Relaxed surfaces of AlOTi3 (Pm-3m)

Miller indices refer to the conventional cell with roughly a = 4.1 Å. A slab's termination, or an adsorbate's site, needn't be the most stable one. Unless it was free, the lattice is the bulk crystal's, which may come from another functional.

A (100) slab with Ti2O beyond the crystal's formula (Al2O3Ti8), relaxed in r2SCAN:
13
Lattice="4.1069 0 0 0 4.1069 0 0 0 22.9137" pbc="T T F"
O 2.053 2.053 7.215
Ti 2.053 0 7.644
Ti 0 2.053 7.644
Al 0 0 9.432
Ti 2.053 2.053 9.42
Ti 2.053 0 11.457
Ti 0 2.053 11.457
O 2.053 2.053 11.457
Al 0 0 13.482
Ti 2.053 2.053 13.494
Ti 2.053 0 15.27
Ti 0 2.053 15.27
O 2.053 2.053 15.699

A (100) slab with AlTi beyond the crystal's formula (Al4O3Ti10, net moment 2.3 μB), relaxed in r2SCAN:
17
Lattice="4.1069 0 0 0 4.1069 0 0 0 27.0206" pbc="T T F"
Al 0 0 7.445
Ti 2.053 2.053 7.424
O 2.053 2.053 9.371
Ti 2.053 0 9.572
Ti 0 2.053 9.572
Al 0 0 11.484
Ti 2.053 2.053 11.459
Ti 2.053 0 13.51
Ti 0 2.053 13.51
O 2.053 2.053 13.51
Al 0 0 15.537
Ti 2.053 2.053 15.562
Ti 2.053 0 17.448
Ti 0 2.053 17.448
O 2.053 2.053 17.649
Al 0 0 19.575
Ti 2.053 2.053 19.597
